Relaxed structures from a DFT study of these cases:
- an O vacancy with added F near the interface of amorphous HfO2 on amorphous InGaZnO4
- an O vacancy near the interface of amorphous HfO2 on amorphous InGaZnO4

They can include metastable forms and reference structures, such as a clean host or a free molecule. Learned potentials proposed many of the starting structures, and made any amorphous part.

A periodic cell (Ga20Hf40In20O159Zn20, charge +1, net moment 1 μB), relaxed in r2SCAN:
259
Lattice="11 0 0 0 11 0 0 0 26.3517" pbc="T T T"
O 7.824 0.986 0.074
O 5.976 8.374 0.093
In 1.667 9.293 0.215
O 4.277 5.709 0.434
O 5.149 0.057 0.46
O 3.376 8.26 0.686
Ga 0.859 4.293 0.753
O 10.325 5.528 0.842
In 9.459 2.119 0.909
Zn 5.218 1.989 1.011
O 0.176 7.923 1.111
O 7.583 9.714 1.539
Zn 6.966 7.505 1.577
O 7.154 5.41 1.696
In 4.806 9.536 1.819
In 1.877 1.009 1.933
In 9.67 9.541 1.858
O 0.728 10.266 1.851
O 0.796 2.832 2.047
O 1.802 5.351 2.01
Zn 7.235 0.541 2.079
O 3.656 2.119 2.219
Ga 8.972 5.476 2.237
In 3.602 6.576 2.237
O 8.775 7.422 2.299
O 6.618 2.385 2.368
Ga 0.628 6.762 2.48
O 9.235 0.801 2.636
O 9.211 3.623 2.653
Zn 6.142 4.177 2.833
O 5.338 7.715 2.779
Zn 2.904 3.73 2.914
O 3.188 10.418 2.857
O 1.96 7.801 3.155
O 5.83 10.824 3.406
O 4.483 4.836 3.455
O 10.436 5.903 3.632
Ga 1.592 9.589 3.583
Zn 4.226 0.911 3.734
In 0.086 3.831 3.814
Zn 8.108 2.433 3.855
O 10.319 9.267 3.925
O 1.213 0.587 4.102
O 7.665 5.946 4.536
In 9.111 7.576 4.513
In 10.181 0.356 4.592
O 1.977 3.97 4.622
In 5.786 7.137 4.737
Ga 6.827 10.342 4.844
O 3.665 6.77 4.945
O 7.28 8.614 4.99
O 6.771 3.209 5.083
O 8.164 0.639 5.227
O 10.188 2.607 5.208
O 3.736 1.706 5.416
O 2.039 9.393 5.448
In 3.658 4.751 5.553
Ga 7.265 4.769 5.896
In 2.015 0.592 6.091
Zn 5.428 2.117 6.101
Ga 2.989 7.967 6.116
O 5.978 0.055 6.337
O 5.635 5.559 6.316
O 9.924 7.492 6.464
O 10.953 10.73 6.498
O 4.751 8.431 6.694
Zn 0.387 8.783 6.748
Ga 10.641 3.032 6.944
Ga 7.753 0.94 7.079
O 0.077 4.745 7.431
O 8.339 4.855 7.402
O 1.833 7.407 7.421
Ga 4.873 10.095 7.462
O 1.004 1.899 7.619
O 3.287 4.424 7.583
Ga 9.756 6.071 7.57
O 6.481 2.191 7.744
Zn 5.569 6.941 7.699
O 3.142 10.687 7.699
O 9.203 2.135 7.767
Zn 1.76 5.57 8.059
O 8.474 10.576 8.096
In 10.414 0.386 8.449
O 7.217 7.236 8.657
O 0.59 9.533 8.832
In 7.829 3.41 8.944
O 5.755 10.335 9.034
Zn 2.091 2.245 9.129
Ga 4.248 4.466 9.238
O 4.547 6.37 9.231
Ga 2.382 9.944 9.24
O 10.234 6.666 9.312
In 7.577 9.148 9.251
Zn 5.574 1.315 9.429
O 3.99 2.61 9.532
O 3.664 8.839 9.948
O 6.131 4.403 10.037
Ga 10.883 8.31 10.039
O 2.422 5.352 10.09
O 2.227 0.427 10.274
O 7.239 1.881 10.332
O 10.12 0.928 10.435
In 6.365 6.535 10.509
Ga 3.173 7.089 10.48
O 9.098 3.906 10.556
O 9.282 9.037 10.641
Ga 9.652 5.642 10.748
O 1.373 2.708 10.927
O 1.398 7.864 11.003
O 6.512 8.72 11.092
Ga 4.93 9.776 11.071
O 5.144 0.592 11.293
In 8.364 0.511 11.381
Zn 0.707 0.663 11.51
In 3.474 1.751 11.531
Ga 1.736 4.377 11.591
O 8.194 6.354 11.592
Zn 6.77 3.186 11.74
O 4.575 6.672 11.839
O 0.023 5.194 11.887
O 3.528 3.828 12.096
In 9.943 3.177 12.414
In 8.57 8.364 12.587
O 0.494 10.019 12.555
O 4.176 9.328 12.72
Ga 4.485 5.147 12.823
O 8.107 2.088 12.914
Ga 1.11 8.339 12.866
O 8.194 10.415 13.107
O 6.116 4.29 13.212
O 0.069 1.645 13.259
O 10.427 7.524 13.312
O 2.967 1.035 13.426
O 1.996 6.781 13.449
Zn 5.465 8.112 13.371
O 1.344 4.052 13.539
Zn 7.678 5.633 13.622
O 7.154 7.46 13.764
O 9.394 4.592 13.936
Hf 0.201 5.749 14.08
Zn 10.821 10.782 14.114
Zn 3.401 10.282 14.198
Hf 1.753 2.296 14.372
Hf 7.922 0.86 14.648
O 4.189 5.576 14.621
O 1.875 8.944 14.807
O 4.688 8.227 15.219
Hf 2.946 7.194 15.256
Hf 5.392 4.24 15.459
O 9.455 10.945 15.472
O 1.05 0.395 15.64
O 7.155 5.127 15.622
O 6.325 0.278 15.662
O 8.836 2.405 15.72
O 3.385 2.89 15.741
O 1.606 5.678 15.796
O 0.636 2.853 15.915
O 10.122 6.054 15.855
O 3.894 10.65 16.105
Hf 9.005 4.398 16.176
Hf 4.7 1.376 16.599
O 7.496 8.706 16.568
Hf 5.637 9.264 16.657
Hf 10.416 1.391 16.76
Hf 1.229 9.682 16.765
O 10.74 8.273 17.071
O 2.364 7.854 17.156
Hf 1.882 3.442 17.448
O 5.298 4.352 17.4
Hf 0.506 6.401 17.384
O 10.748 4.258 17.579
O 5.109 7.536 17.791
Hf 8.941 8.99 17.891
O 10.498 10.645 17.866
O 8.164 4.679 17.974
O 5.918 1.557 18.135
Hf 6.538 6.102 18.16
O 3.477 2.302 18.261
O 2.303 10.289 18.285
O 1.039 1.904 18.384
O 9.334 2.019 18.361
O 2.016 5.209 18.518
O 5.098 9.963 18.582
O 7.937 10.566 18.636
O 8.017 7.362 18.865
Hf 3.48 8.552 19.024
O 10.519 6.119 19.197
Hf 5.234 3.265 19.271
Hf 9.696 3.878 19.326
Hf 2.535 0.864 19.648
Hf 9.544 0.493 19.7
O 5.692 5.412 19.717
O 1.583 7.842 19.683
Hf 6.255 0.205 19.817
O 9.871 8.934 19.904
O 6.889 2.778 20.247
O 4.577 1.341 20.393
Hf 1.262 5.817 20.368
O 0.453 0.224 20.563
O 0.401 4.022 20.633
O 8.614 5.006 20.593
Hf 9.174 6.995 20.575
O 2.953 9.985 20.594
O 4.165 7.624 20.653
O 9.624 2.29 20.814
O 4.074 3.863 20.81
O 8.016 0.22 21.021
Hf 0.695 9.174 21.035
O 2.235 2 21.339
O 5.929 9.864 21.453
Hf 4.525 5.756 21.633
O 0 7.033 21.664
Hf 0.348 2.241 21.876
Hf 7.596 3.703 21.907
O 7.887 7.756 21.887
O 2.406 5.95 21.987
Hf 4.098 2.359 22.343
O 6.348 5.259 22.251
Hf 4.088 9.232 22.277
Hf 7.84 9.744 22.429
O 10.027 9.559 22.511
O 1.978 8.694 22.561
O 4.004 0.227 22.832
O 6.132 2.512 22.921
O 8.609 5.285 23.126
O 4.965 7.39 23.115
O 4.026 4.299 23.235
O 0.57 0.79 23.435
O 8.726 2.721 23.357
O 0.404 3.369 23.537
Hf 1.393 6.977 23.461
Hf 7.134 6.678 23.585
O 8.459 0.022 24.04
O 7.169 8.729 24.104
O 3.222 2.089 24.291
Hf 9.696 4.25 24.421
Hf 10.351 10.387 24.372
O 6.08 0.264 24.543
O 10.908 6.013 24.519
O 3.848 9.268 24.515
Hf 7.241 1.958 24.613
O 2.803 6.386 24.709
Hf 4.09 0.23 24.877
O 5.77 5.781 24.884
O 0.539 8.594 24.865
Hf 1.191 1.988 25.023
Hf 3.983 4.308 25.211
Hf 4.464 7.4 25.335
O 8.296 6.472 25.4
O 5.51 2.995 25.723
O 8.211 3.54 25.712
Hf 7.225 9.974 25.788
O 10.758 0.722 25.909
Hf 10.055 7.231 25.888
O 9.259 9.229 25.919
O 10.749 3.226 25.991
O 2.229 3.653 26.02
O 2.345 0.378 26.123
Zn 6.931 4.931 26.201

A periodic cell (Ga20Hf40In20O159Zn20, charge +2), relaxed in r2SCAN:
259
Lattice="11 0 0 0 11 0 0 0 26.3517" pbc="T T T"
O 6.014 8.399 0.139
In 1.678 9.32 0.262
O 5.187 0.047 0.429
O 4.23 5.744 0.454
Ga 0.741 4.294 0.731
O 3.389 8.281 0.69
O 10.305 5.56 0.852
Zn 5.222 1.982 1.016
In 9.578 2.023 0.97
O 0.173 7.931 1.131
O 7.615 9.835 1.516
O 7.128 5.319 1.649
Zn 6.887 7.345 1.562
In 4.869 9.528 1.832
In 1.864 1.016 1.931
O 0.642 2.75 1.931
In 9.655 9.498 1.912
O 0.71 10.265 1.871
O 1.74 5.28 2.051
Zn 7.263 0.58 2.187
O 3.627 2.128 2.214
Ga 8.937 5.46 2.216
O 6.634 2.366 2.306
In 3.579 6.55 2.287
O 8.702 7.405 2.258
Ga 0.61 6.754 2.502
O 9.215 3.624 2.626
O 9.273 0.774 2.678
O 5.316 7.687 2.797
O 3.212 10.432 2.76
Zn 2.998 3.746 2.968
Zn 6.213 4.109 2.989
O 1.964 7.784 3.16
O 5.822 10.793 3.434
O 4.524 4.854 3.483
O 10.397 5.902 3.63
Ga 1.698 9.599 3.582
Zn 4.216 0.898 3.72
In 0.109 3.834 3.773
Zn 8.267 2.398 3.921
O 10.258 9.198 3.947
O 1.249 0.533 4.107
O 7.597 5.891 4.524
In 10.222 0.264 4.637
O 1.991 3.911 4.626
In 9.06 7.52 4.553
In 5.741 7.028 4.758
O 6.777 3.205 4.929
Ga 6.801 10.263 4.883
O 3.641 6.675 4.996
O 7.22 8.528 4.993
O 10.183 2.562 5.118
O 8.161 0.563 5.188
O 3.758 1.711 5.409
O 2.309 9.44 5.382
In 3.581 4.686 5.709
Ga 7.254 4.691 5.9
Zn 5.499 2.031 6.005
In 2.1 0.498 6.122
Ga 3.017 7.937 6.13
O 5.59 5.406 6.383
O 5.936 10.951 6.366
O 9.903 7.413 6.484
O 0.071 10.594 6.489
O 4.758 8.295 6.808
Zn 0.364 8.671 6.841
Ga 10.699 2.977 6.872
Ga 7.854 0.868 7.055
O 0.233 4.692 7.271
O 8.449 4.731 7.279
O 1.803 7.343 7.331
O 1.101 1.863 7.491
Ga 9.86 5.931 7.529
Ga 4.867 9.988 7.516
O 6.604 2.185 7.552
O 9.337 1.974 7.656
O 3.23 4.36 7.843
Zn 5.579 6.793 7.789
O 8.575 10.382 7.852
O 3.175 10.639 7.851
Zn 1.741 5.664 8.289
In 10.468 0.255 8.423
O 7.264 7.166 8.634
Zn 2.307 2.728 8.656
O 0.718 9.393 8.826
In 7.969 3.294 8.895
O 5.785 10.234 9.088
In 7.68 9.114 9.158
Zn 5.773 1.253 9.262
O 10.474 6.518 9.278
O 4.154 2.385 9.357
Ga 4.579 4.251 9.419
O 4.653 6.17 9.396
Ga 2.438 9.876 9.403
O 9.75 3.836 9.806
O 6.393 4.324 9.84
O 7.593 1.491 9.887
Ga 10.979 8.176 10.024
O 3.768 8.73 10.044
O 2.14 5.842 10.289
O 10.446 0.614 10.407
O 9.332 8.809 10.434
In 6.635 6.392 10.514
O 1.595 2.868 10.564
Ga 9.866 5.427 10.677
Ga 3.509 7.019 10.66
O 2.303 0.033 10.789
Ga 5.16 9.746 11.002
O 6.702 8.617 11.059
O 5.319 0.65 11.318
In 3.437 1.708 11.31
In 10.491 2.485 11.263
O 1.21 8.315 11.356
O 3.868 3.987 11.494
Ga 1.922 4.445 11.515
O 8.357 5.886 11.595
Zn 0.595 10.705 11.693
In 7.282 1.339 11.878
O 0.056 4.851 11.987
O 4.892 6.58 12.006
In 8.591 8.936 12.364
O 8.723 2.697 12.45
O 4.594 9.281 12.702
Ga 4.704 4.923 12.834
O 0.253 1.385 12.998
Zn 8.159 4.448 12.976
O 8.005 10.818 12.974
O 10.572 9.667 13.052
Ga 0.815 8.188 13.169
O 3.268 1.147 13.346
O 1.839 3.77 13.368
O 2.034 6.482 13.383
Zn 5.775 7.947 13.384
O 6.278 4.272 13.511
Zn 9.673 0.413 13.763
O 7.623 7.788 13.753
O 10.576 7.039 13.913
Zn 3.784 10.389 13.909
Hf 0.442 5.208 14.047
Hf 1.722 1.974 14.269
O 9.441 4.808 14.528
O 4.144 5.258 14.615
O 2.016 8.745 14.555
Zn 8.865 7.047 14.924
Hf 3.058 6.955 15.094
O 4.904 7.881 15.2
O 0.952 0.304 15.493
O 9.019 0.866 15.552
Hf 5.821 4.506 15.573
O 0.518 2.945 15.684
O 7.258 3.142 15.874
O 1.543 5.627 15.875
O 3.701 10.237 15.862
O 5.952 0.192 16.027
O 3.076 2.325 15.969
O 7.132 5.825 16.129
Hf 1.693 9.65 16.378
Hf 8.885 4.461 16.463
Hf 5.679 9.158 16.584
Hf 10.616 1.287 16.716
O 9.587 6.668 16.747
Hf 7.444 1.306 16.773
O 7.638 8.905 16.75
Hf 4.103 0.895 17.037
O 2.647 7.812 17.068
O 0.166 8.5 17.108
Hf 1.795 3.517 17.297
O 5.135 4.548 17.471
O 10.795 4.528 17.467
Hf 0.672 6.547 17.544
O 9.163 2.546 17.557
O 10.123 10.697 17.828
Hf 9.203 8.474 17.859
O 5.692 1.827 17.95
O 5.249 7.689 17.986
O 2.423 10.814 17.953
O 0.755 2.123 18.325
O 8.093 4.704 18.268
Hf 6.582 6.132 18.302
O 4.958 10.203 18.426
O 7.71 0.251 18.543
O 3.222 2.446 18.479
O 2.048 5.198 18.569
Hf 3.575 8.524 19.028
O 8.049 7.286 19.112
Hf 4.988 3.394 19.218
Hf 9.828 3.845 19.219
O 10.545 6.155 19.328
O 1.599 7.781 19.537
Hf 9.493 0.157 19.706
Hf 2.365 0.918 19.774
Hf 6.156 0.397 19.93
O 5.701 5.335 19.875
O 9.85 9.029 19.85
O 6.638 2.571 20.193
O 9.695 2.107 20.342
O 4.374 1.34 20.405
Hf 1.325 5.747 20.421
O 2.855 9.962 20.439
O 0.469 0.138 20.505
O 8.684 4.743 20.621
O 4.167 7.621 20.649
O 0.344 4.036 20.712
O 3.934 3.912 20.87
Hf 9.165 6.691 20.916
O 7.962 0.173 21.027
Hf 0.722 9.099 20.978
O 5.847 9.932 21.417
O 2.059 2.046 21.45
Hf 7.401 3.608 21.727
Hf 4.558 5.763 21.726
O 0.084 7.072 21.69
O 7.778 7.8 21.838
Hf 0.122 2.255 21.887
O 2.446 6.011 22.031
Hf 4.066 9.248 22.303
Hf 3.976 2.394 22.378
O 6.419 5.224 22.366
Hf 7.785 9.713 22.424
O 1.992 8.749 22.528
O 9.991 9.537 22.482
O 3.919 0.238 22.833
O 6.078 2.431 22.864
O 8.888 5.703 22.867
O 8.835 2.801 22.959
O 4.97 7.429 23.095
O 4.053 4.321 23.278
O 0.46 0.832 23.399
O 0.371 3.426 23.496
Hf 1.427 7.037 23.514
Hf 7.176 6.721 23.643
O 8.483 0.087 23.958
O 7.156 8.767 24.132
O 3.154 2.113 24.298
Hf 9.653 4.411 24.253
Hf 7.383 1.882 24.42
Hf 10.35 10.366 24.352
O 6.077 0.304 24.519
O 3.879 9.293 24.501
O -0.001 6.033 24.57
O 2.838 6.414 24.718
Hf 4.075 0.264 24.89
O 5.791 5.891 24.937
O 0.572 8.621 24.868
Hf 1.109 2.039 24.985
O 7.998 3.69 25.176
Hf 3.872 4.376 25.262
O 8.397 6.405 25.292
Hf 4.488 7.446 25.381
O 5.374 3.123 25.823
Hf 7.212 10.049 25.828
O 10.771 0.714 25.882
O 10.561 3.281 25.889
Hf 10.072 7.255 25.896
O 9.243 9.236 25.869
O 2.099 3.694 25.981
O 2.338 0.391 26.11
Zn 6.712 4.693 26.232
O 7.889 1.114 26.313

A periodic cell (Ga20Hf40In20O159Zn20, charge +2), relaxed in r2SCAN:
259
Lattice="11 0 0 0 11 0 0 0 26.3517" pbc="T T T"
O 7.879 1.112 0.054
O 6.035 8.43 0.109
In 1.703 9.341 0.251
O 4.339 5.74 0.428
O 5.185 0.096 0.457
Ga 0.795 4.338 0.724
O 3.423 8.297 0.664
O 10.323 5.596 0.84
Zn 5.22 2.038 1.01
In 9.578 2.1 0.961
O 0.198 7.964 1.123
O 7.629 9.816 1.518
Zn 6.951 7.49 1.581
O 7.155 5.426 1.674
In 4.839 9.576 1.827
In 1.878 1.045 1.941
In 9.679 9.548 1.891
O 0.729 10.3 1.871
O 0.69 2.817 1.971
O 1.803 5.355 1.989
Zn 7.254 0.614 2.09
O 3.639 2.166 2.211
Ga 8.969 5.511 2.218
In 3.619 6.608 2.216
O 8.758 7.461 2.294
O 6.596 2.417 2.385
Ga 0.646 6.783 2.486
O 9.246 0.842 2.69
O 9.205 3.666 2.652
O 5.344 7.748 2.785
O 3.202 10.456 2.836
Zn 2.947 3.796 2.899
Zn 6.195 4.21 2.918
O 1.991 7.829 3.13
O 5.843 10.85 3.412
O 4.508 4.889 3.466
O 10.441 5.936 3.624
Ga 1.63 9.616 3.592
Zn 4.243 0.954 3.722
In 0.088 3.85 3.797
Zn 8.15 2.443 3.875
O 10.32 9.27 3.945
O 1.226 0.604 4.116
O 7.657 5.955 4.523
In 9.107 7.582 4.528
In 10.197 0.355 4.626
O 1.984 3.987 4.586
In 5.776 7.147 4.749
Ga 6.83 10.351 4.854
O 3.661 6.787 4.966
O 7.275 8.62 4.995
O 6.78 3.239 5.06
O 8.173 0.639 5.248
O 10.195 2.624 5.2
O 3.751 1.732 5.412
O 2.08 9.415 5.448
In 3.647 4.769 5.57
Ga 7.274 4.788 5.901
In 2.042 0.6 6.102
Zn 5.445 2.131 6.095
Ga 3 7.983 6.143
O 5.642 5.569 6.327
O 5.982 0.05 6.356
O 9.918 7.491 6.483
O 10.976 10.716 6.519
O 4.76 8.425 6.74
Zn 0.389 8.774 6.77
Ga 10.652 3.032 6.943
Ga 7.757 0.929 7.095
O 0.095 4.741 7.442
O 8.359 4.853 7.397
O 1.825 7.417 7.425
Ga 4.885 10.097 7.487
O 1.016 1.898 7.613
O 3.293 4.465 7.605
Ga 9.778 6.067 7.587
O 6.49 2.198 7.729
Zn 5.569 6.922 7.736
O 3.158 10.702 7.723
O 9.222 2.121 7.767
Zn 1.762 5.591 8.102
O 8.483 10.561 8.1
In 10.425 0.373 8.462
O 7.239 7.209 8.674
In 7.844 3.4 8.922
O 0.607 9.506 8.855
Zn 2.06 2.241 9.148
O 5.758 10.346 9.073
In 7.606 9.124 9.248
Ga 2.396 9.927 9.244
Ga 4.237 4.462 9.278
O 4.588 6.353 9.299
O 10.312 6.642 9.336
Zn 5.564 1.346 9.447
O 3.977 2.601 9.521
O 3.678 8.811 9.934
O 6.162 4.374 10.056
O 2.437 5.371 10.132
Ga 10.942 8.289 10.082
O 2.192 0.377 10.319
O 7.264 1.846 10.286
O 10.14 0.888 10.452
O 9.106 3.904 10.539
In 6.409 6.505 10.537
Ga 3.222 7.08 10.566
O 9.32 9.015 10.631
Ga 9.717 5.619 10.762
O 1.413 2.71 10.939
Ga 4.971 9.799 10.995
O 1.438 7.868 11.108
O 6.546 8.727 11.089
O 5.121 0.619 11.336
In 8.361 0.497 11.384
In 3.422 1.763 11.536
Zn 0.684 0.448 11.563
Ga 1.802 4.353 11.64
O 8.26 6.356 11.591
Zn 6.805 3.217 11.692
O 0.052 5.092 11.925
O 4.64 6.621 11.924
O 3.614 3.839 12.072
In 9.919 3.126 12.356
In 8.683 8.377 12.571
O 4.222 9.289 12.637
O 0.3 9.887 12.687
O 8.014 2.056 12.87
Ga 4.558 5.082 12.941
Ga 1.105 8.25 12.977
O 10.905 1.516 13.157
O 6.277 4.358 13.227
O 8.302 10.436 13.178
O 10.459 7.358 13.331
Zn 5.521 8.067 13.284
O 2.764 1.006 13.369
O 2.076 6.557 13.464
O 1.354 3.88 13.594
Zn 7.83 5.737 13.602
O 7.251 7.545 13.753
O 9.397 4.529 13.957
Zn 3.453 10.292 13.998
Zn 10.291 10.796 14.03
Hf 0.272 5.618 14.099
Hf 1.474 2.082 14.432
Hf 7.526 0.965 14.657
O 1.887 8.682 14.726
O 4.327 5.295 14.766
Hf 3.081 6.938 15.245
O 4.796 7.996 15.157
O 7.484 2.82 15.492
Hf 5.994 4.226 15.485
O 5.952 0.148 15.602
O 0.819 0.259 15.555
O 9.136 0.43 15.569
O 10.925 2.848 15.724
O 7.337 5.535 15.785
O 1.708 5.494 15.93
O 10.228 6.002 15.873
O 3.545 10.272 15.909
O 2.869 2.338 15.989
Hf 9.206 4.291 16.143
Hf 5.724 9.139 16.532
Hf 1.528 9.615 16.55
O 7.607 8.722 16.631
Hf 10.481 1.224 16.929
Hf 4.09 0.856 17.07
O 2.523 7.803 17.137
O 10.874 8.332 17.069
Hf 1.837 3.522 17.434
O 5.401 4.33 17.358
Hf 0.59 6.46 17.445
O 10.895 4.337 17.601
O 5.248 7.543 17.846
O 8.31 4.619 17.895
Hf 9.014 8.922 18.04
O 10.422 10.585 18.044
O 2.442 10.77 18.026
O 5.689 1.542 18.074
Hf 6.684 6.064 18.144
O 9.227 2.053 18.255
O 4.967 10.092 18.298
O 0.899 1.989 18.352
O 3.313 2.443 18.481
O 2.12 5.229 18.585
O 7.905 10.51 18.761
O 8.099 7.274 18.951
Hf 3.598 8.503 19.003
Hf 5.156 3.286 19.188
O 10.565 6.144 19.243
Hf 9.775 3.889 19.267
O 1.629 7.861 19.599
Hf 9.491 0.533 19.74
O 5.773 5.335 19.699
Hf 6.258 0.36 19.84
Hf 2.414 0.922 19.811
O 9.883 8.833 20.008
O 6.779 2.55 20.189
O 4.454 1.303 20.426
O 8.527 4.906 20.43
Hf 1.341 5.833 20.389
O 2.922 9.983 20.455
O 0.429 0.23 20.568
O 4.241 7.612 20.599
O 9.602 2.353 20.733
O 0.391 4.095 20.687
O 4.115 3.875 20.833
Hf 9.201 6.832 20.778
Hf 0.69 9.147 21.001
O 8.007 0.331 21.1
O 5.908 9.938 21.374
O 2.156 2.102 21.454
Hf 4.62 5.745 21.635
O 0.103 7.066 21.699
Hf 7.579 3.615 21.754
O 7.833 7.84 21.821
Hf 0.258 2.373 21.959
O 2.503 6.005 21.988
O 6.456 5.225 22.279
Hf 4.114 9.268 22.26
Hf 4.091 2.393 22.357
Hf 7.846 9.785 22.419
O 2.031 8.75 22.523
O 10.01 9.584 22.546
O 3.97 0.249 22.83
O 8.878 5.563 22.803
O 6.159 2.502 22.876
O 5.016 7.434 23.054
O 8.795 2.854 23.216
O 4.094 4.337 23.238
O 0.517 0.886 23.446
Hf 7.221 6.723 23.546
Hf 1.488 7.032 23.469
O 0.426 3.501 23.561
O 8.48 0.115 24.038
O 7.194 8.783 24.102
O 3.225 2.141 24.305
Hf 9.638 4.478 24.355
Hf 10.366 10.432 24.381
O 6.09 0.348 24.55
Hf 7.336 2.003 24.541
O 3.922 9.299 24.48
O 0.05 6.075 24.562
O 2.896 6.404 24.706
Hf 4.099 0.272 24.88
O 5.855 5.902 24.874
O 0.601 8.662 24.868
Hf 1.166 2.068 25.025
Hf 3.927 4.378 25.21
O 8.48 6.399 25.198
Hf 4.551 7.46 25.316
O 8.102 3.7 25.469
O 5.476 3.116 25.77
Hf 7.243 10.06 25.795
O 10.795 0.765 25.934
O 10.651 3.31 25.925
Hf 10.125 7.304 25.865
O 9.272 9.26 25.886
O 2.183 3.712 26.012
O 2.367 0.411 26.122
Zn 6.724 4.813 26.254
